Relaxed surfaces of CaBa3SrO9 (P4/nmm)

Miller indices refer to the conventional cell with roughly a = 3.7 Å, c = 32.3 Å. A slab's termination, or an adsorbate's site, needn't be the most stable one. Unless it was free, the lattice is the bulk crystal's, which may come from another functional.

A (001) slab (6 Ba, 2 Ca, 18 O and 2 Sr atoms), relaxed in r2SCAN with the first 19 atoms held:
28
Lattice="3.7152 0 0 0 3.7152 0 0 0 45.868" pbc="T T F"
Ba 2.786 2.786 12.111
O 0.929 0.929 12.851
O 2.786 2.786 14.841
Ba 0.929 0.929 15.582
O 2.786 2.786 16.324
O 0.929 0.929 18.311
Ba 2.786 2.786 19.056
O 0.929 0.929 19.793
O 2.786 2.786 21.803
Ba 0.929 0.929 22.515
O 2.786 2.786 23.29
O 0.929 0.929 25.149
Sr 2.786 2.786 25.962
O 0.929 0.929 26.614
O 2.786 2.786 28.707
Ca 0.929 0.929 28.803
Ca 2.786 2.786 30.968
O 0.929 0.929 31.064
O 2.786 2.786 33.157
O 2.786 2.786 7.901
Ba 0.929 0.929 8.669
O 2.786 2.786 9.392
O 0.929 0.929 11.369
Sr 0.929 0.929 33.812
O 2.786 2.786 34.621
O 0.929 0.929 36.462
Ba 2.786 2.786 37.228
O 0.929 0.929 37.958

A (110) slab (24 Ba, 8 Ca, 72 O and 8 Sr atoms), relaxed in r2SCAN with the first 56 atoms held:
112
Lattice="5.2541 0 0 0 32.0781 0 0 0 23.6812" pbc="T T F"
Ca 0 1.083 10.527
O 2.627 1.179 10.527
O 0 3.271 10.527
Sr 2.627 3.924 10.527
O 0 4.736 10.527
O 2.627 6.595 10.527
Ba 0 7.37 10.527
O 2.627 8.083 10.527
O 0 10.093 10.527
Ba 2.627 10.829 10.527
O 0 11.575 10.527
O 2.627 13.561 10.527
Ba 0 14.303 10.527
O 2.627 15.044 10.527
O 0 17.034 10.527
Ba 2.627 17.775 10.527
O 0 18.517 10.527
O 2.627 20.503 10.527
Ba 0 21.249 10.527
O 2.627 21.985 10.527
O 0 23.996 10.527
Ba 2.627 24.708 10.527
O 0 25.483 10.527
O 2.627 27.342 10.527
Sr 0 28.154 10.527
O 2.627 28.807 10.527
O 0 30.899 10.527
Ca 2.627 30.995 10.527
Ca 2.627 1.083 13.154
O 0 1.179 13.154
O 2.627 3.271 13.154
Sr 0 3.924 13.154
O 2.627 4.736 13.154
O 0 6.595 13.154
Ba 2.627 7.37 13.154
O 0 8.083 13.154
O 2.627 10.093 13.154
Ba 0 10.829 13.154
O 2.627 11.575 13.154
O 0 13.561 13.154
Ba 2.627 14.303 13.154
O 0 15.044 13.154
O 2.627 17.034 13.154
Ba 0 17.775 13.154
O 2.627 18.517 13.154
O 0 20.503 13.154
Ba 2.627 21.249 13.154
O 0 21.985 13.154
O 2.627 23.996 13.154
Ba 0 24.708 13.154
O 2.627 25.483 13.154
O 0 27.342 13.154
Sr 2.627 28.154 13.154
O 0 28.807 13.154
O 2.627 30.899 13.154
Ca 0 30.995 13.154
O 0 8.067 7.841
O 2.627 24.011 7.841
O 0 6.574 7.87
Ba 2.627 7.374 7.884
O 2.627 10.089 7.874
Ba 0 10.825 7.868
O 2.627 11.576 7.873
O 0 13.557 7.869
Ba 2.627 14.303 7.87
O 0 15.045 7.869
O 2.627 17.034 7.869
Ba 0 17.775 7.87
O 2.627 18.521 7.869
O 0 20.502 7.873
Ba 2.627 21.253 7.868
O 0 21.989 7.874
Ba 0 24.704 7.884
O 2.627 25.504 7.87
O 2.627 3.269 8.04
O 0 28.81 8.04
Sr 0 3.911 8.104
Sr 2.627 28.167 8.104
Ca 2.627 1.088 8.236
O 0 1.178 8.242
O 2.627 4.731 8.161
O 0 27.347 8.161
O 2.627 30.9 8.242
Ca 0 30.99 8.236
Ca 0 1.088 15.445
O 2.627 1.178 15.439
O 0 30.9 15.439
Ca 2.627 30.99 15.445
O 0 4.731 15.52
O 2.627 27.347 15.52
O 0 3.269 15.641
Sr 2.627 3.911 15.577
Sr 0 28.167 15.577
O 2.627 28.81 15.641
O 2.627 6.574 15.811
Ba 0 7.374 15.797
O 2.627 8.067 15.84
O 0 10.089 15.807
Ba 2.627 10.825 15.814
O 0 11.576 15.808
O 2.627 13.557 15.812
Ba 0 14.303 15.811
O 2.627 15.045 15.813
O 0 17.034 15.813
Ba 2.627 17.775 15.811
O 0 18.521 15.812
O 2.627 20.502 15.808
Ba 0 21.253 15.814
O 2.627 21.989 15.807
O 0 24.011 15.84
Ba 2.627 24.704 15.797
O 0 25.504 15.811

A (111) slab (24 Ba, 8 Ca, 72 O and 8 Sr atoms), relaxed in r2SCAN with the first 44 atoms held:
112
Lattice="5.2541 0 0 2.6271 32.1855 0 0 0 26.1091" pbc="T T F"
O 2.627 16.656 11.085
Ba 5.254 17.394 11.145
O 2.627 18.133 11.206
O 5.254 20.113 11.368
Ba 2.627 20.856 11.429
O 5.254 21.59 11.489
O 2.627 23.594 11.653
Ba 5.254 24.304 11.711
O 2.627 25.076 11.774
O 5.254 26.929 11.926
Sr 2.627 27.739 11.993
O 5.254 28.389 12.046
O 2.627 30.475 12.217
Ca 5.254 30.57 12.224
Ca 5.254 0.543 12.401
O 2.627 0.639 12.409
O 5.254 2.724 12.58
Sr 2.627 3.375 12.633
O 5.254 4.184 12.699
O 2.627 6.037 12.851
Ba 5.254 6.809 12.914
O 2.627 7.52 12.973
O 5.254 9.523 13.137
Ba 2.627 10.257 13.197
O 5.254 11 13.258
O 2.627 12.98 13.42
Ba 5.254 13.719 13.48
O 2.627 14.458 13.541
O 5.254 16.441 13.703
Ba 2.627 17.179 13.764
O 5.254 17.919 13.824
O 2.627 19.899 13.986
Ba 5.254 20.642 14.047
O 2.627 21.376 14.107
O 5.254 23.379 14.271
Ba 2.627 24.09 14.33
O 5.254 24.862 14.393
O 2.627 26.715 14.545
Sr 5.254 27.524 14.611
O 2.627 28.175 14.664
O 5.254 30.26 14.835
Ca 2.627 30.356 14.843
Ca 2.627 0.329 15.019
O 5.254 0.424 15.027
O 5.254 10.229 7.721
Ba 2.627 11.084 7.774
O 5.254 11.7 7.966
O 2.627 13.613 7.996
Ba 5.254 14.333 8.173
O 2.627 15.056 8.306
O 5.254 16.985 8.385
Ba 2.627 17.727 8.501
O 5.254 18.454 8.585
O 2.627 20.385 8.702
Ba 5.254 21.135 8.781
O 2.627 21.858 8.864
O 5.254 23.852 8.966
Ba 2.627 24.542 9.079
O 5.254 25.334 9.136
O 2.626 27.134 9.562
Sr 5.254 27.96 9.579
O 2.628 28.6 9.569
O 5.254 30.654 9.938
Ca 2.627 30.752 9.941
O 2.627 2.902 10.041
Ca 2.627 0.727 10.113
O 5.254 0.823 10.135
Sr 5.254 3.522 10.201
O 2.627 9.706 10.153
O 2.627 4.342 10.304
O 5.254 6.164 10.273
Ba 2.627 6.948 10.276
O 5.254 7.648 10.405
Ba 5.254 10.366 10.382
O 2.627 11.166 10.445
O 5.254 13.239 10.688
Ba 2.627 13.94 10.794
O 5.254 14.714 10.871
O 2.627 4.003 14.967
Sr 5.254 3.183 15.078
O 2.627 2.562 15.292
O 5.254 5.765 15.7
Ba 2.627 6.591 15.744
O 2.627 9.34 15.7
Ba 5.254 10.097 15.865
O 2.627 10.819 15.856
O 5.254 12.774 16.082
Ba 2.627 13.531 16.124
O 5.254 7.188 16.157
O 5.254 14.257 16.168
O 2.627 16.232 16.363
Ba 5.254 16.982 16.413
O 2.627 17.714 16.47
O 5.254 19.685 16.635
Ba 2.627 20.439 16.7
O 5.254 21.166 16.75
O 5.254 26.522 16.905
O 2.627 23.176 16.95
Ba 5.254 23.873 16.965
O 2.627 24.666 17.04
Sr 2.627 27.34 17.027
O 5.254 27.97 17.141
O 2.627 30.126 17.116
Ca 5.254 30.156 17.126
O 2.627 0.207 17.29
Ca 5.254 0.239 17.333
O 5.254 2.768 17.377
Sr 2.627 2.538 17.875
O 2.627 4.887 18.115
Ba 5.254 5.465 18.322
O 2.627 6.333 18.432
O 5.254 2.236 18.76

A (112) slab (24 Ba, 8 Ca, 72 O and 8 Sr atoms), relaxed in r2SCAN with the first 42 atoms held:
112
Lattice="5.2541 0 0 0 32.5056 0 0 0 26.0652" pbc="T T F"
Ba 2.627 9.626 11.177
O 0 10.361 11.297
O 0 26.346 11.253
Sr 2.627 27.147 11.385
O 0 27.791 11.49
O 2.627 12.322 11.618
Ba 0 13.054 11.738
O 2.627 29.856 11.828
Ca 0 29.951 11.844
O 2.627 13.785 11.858
O 0 15.749 12.18
Ca 2.627 32.088 12.194
O 0 32.183 12.21
Ba 2.627 16.48 12.3
O 0 17.212 12.419
O 2.627 1.742 12.548
Sr 0 2.386 12.653
O 2.627 19.172 12.741
O 2.627 3.188 12.785
Ba 0 19.908 12.861
O 2.627 20.635 12.98
O 0 5.022 13.085
Ba 2.627 5.787 13.21
O 0 6.49 13.325
O 0 22.618 13.305
Ba 2.627 23.322 13.42
O 0 24.086 13.545
O 2.627 8.474 13.65
Ba 0 9.201 13.769
O 2.627 25.921 13.846
O 2.627 9.936 13.89
Sr 0 26.723 13.977
O 2.627 27.367 14.083
O 0 11.897 14.211
Ba 2.627 12.629 14.331
O 0 29.431 14.421
Ca 2.627 29.526 14.436
O 0 13.36 14.451
O 2.627 15.324 14.772
Ca 0 31.663 14.787
O 2.627 31.758 14.802
Ba 0 16.055 14.892
O 0 6.158 7.756
Ba 2.627 6.983 7.877
O 0 23.759 7.972
O 0 7.613 8.075
Ba 2.627 24.47 8.089
O 0 25.225 8.254
O 2.627 9.49 8.36
Ba 0 10.18 8.555
O 2.627 10.912 8.752
O 2.627 26.818 8.938
O 0 12.819 8.976
Sr 0 27.617 8.997
O 2.627 28.269 9.027
Ba 2.627 13.54 9.122
O 0 14.275 9.253
O 2.627 16.175 9.567
O 0 30.243 9.579
Ca 2.627 30.352 9.584
Ba 0 16.904 9.675
O 2.627 17.641 9.78
Ca 0 32.467 9.935
O 2.627 0.068 9.955
O 0 2.123 10.093
O 2.627 5.416 10.112
Sr 2.627 2.702 10.236
O 0 19.528 10.167
Ba 2.627 20.256 10.231
Ba 0 6.143 10.439
O 0 20.984 10.444
O 2.627 22.972 10.367
O 0 3.531 10.489
O 2.627 6.852 10.531
Ba 0 23.667 10.659
O 2.627 24.411 10.758
O 0 8.912 10.981
O 0 1.424 15.091
O 2.627 16.77 15.104
Sr 2.627 2.195 15.324
O 0 18.788 15.529
O 0 2.796 15.645
O 2.627 4.697 15.575
Ba 2.627 19.573 15.646
Ba 0 5.448 15.84
O 2.627 6.137 15.917
O 0 20.226 15.912
O 2.627 22.288 15.869
Ba 0 22.951 16.041
O 2.627 23.752 16.136
O 0 25.553 16.195
O 0 8.048 16.287
Ba 2.627 8.774 16.394
Sr 2.627 26.342 16.37
O 0 9.512 16.505
O 0 26.973 16.544
O 2.627 29.048 16.673
Ca 0 29.133 16.689
O 2.627 11.404 16.815
Ba 0 12.133 16.946
Ca 2.627 31.284 17.014
O 2.627 12.858 17.098
O 0 31.373 17.05
O 0 14.764 17.316
Ba 2.627 15.487 17.509
O 2.627 0.868 17.56
Sr 0 1.252 17.624
O 0 16.177 17.735
O 2.627 2.326 17.803
O 2.627 18.067 17.976
Ba 0 18.665 18.19
O 2.627 19.521 18.306

A (001) slab (12 Ba, 4 Ca, 36 O and 4 Sr atoms), relaxed in r2SCAN with the first 30 atoms held:
56
Lattice="3.7152 0 0 0 3.7152 0 0 0 77.9462" pbc="T T F"
Ba 0.929 0.929 22.515
O 2.786 2.786 23.29
O 0.929 0.929 25.149
Sr 2.786 2.786 25.962
O 0.929 0.929 26.614
O 2.786 2.786 28.707
Ca 0.929 0.929 28.803
Ca 2.786 2.786 30.968
O 0.929 0.929 31.064
O 2.786 2.786 33.157
Sr 0.929 0.929 33.809
O 2.786 2.786 34.622
O 0.929 0.929 36.481
Ba 2.786 2.786 37.255
O 0.929 0.929 37.968
O 2.786 2.786 39.978
Ba 0.929 0.929 40.715
O 2.786 2.786 41.46
O 0.929 0.929 43.447
Ba 2.786 2.786 44.189
O 0.929 0.929 44.929
O 2.786 2.786 46.92
Ba 0.929 0.929 47.66
O 2.786 2.786 48.402
O 0.929 0.929 50.389
Ba 2.786 2.786 51.134
O 0.929 0.929 51.871
O 2.786 2.786 53.881
Ba 0.929 0.929 54.594
O 2.786 2.786 55.368
O 2.786 2.786 7.901
Ba 0.929 0.929 8.669
O 2.786 2.786 9.392
O 0.929 0.929 11.369
Ba 2.786 2.786 12.111
O 0.929 0.929 12.851
O 2.786 2.786 14.841
Ba 0.929 0.929 15.582
O 2.786 2.786 16.324
O 0.929 0.929 18.311
Ba 2.786 2.786 19.056
O 0.929 0.929 19.793
O 2.786 2.786 21.803
O 0.929 0.929 57.227
Sr 2.786 2.786 58.04
O 0.929 0.929 58.692
O 2.786 2.786 60.785
Ca 0.929 0.929 60.881
Ca 2.786 2.786 63.046
O 0.929 0.929 63.142
O 2.786 2.786 65.235
Sr 0.929 0.929 65.891
O 2.786 2.786 66.699
O 0.929 0.929 68.54
Ba 2.786 2.786 69.306
O 0.929 0.929 70.036
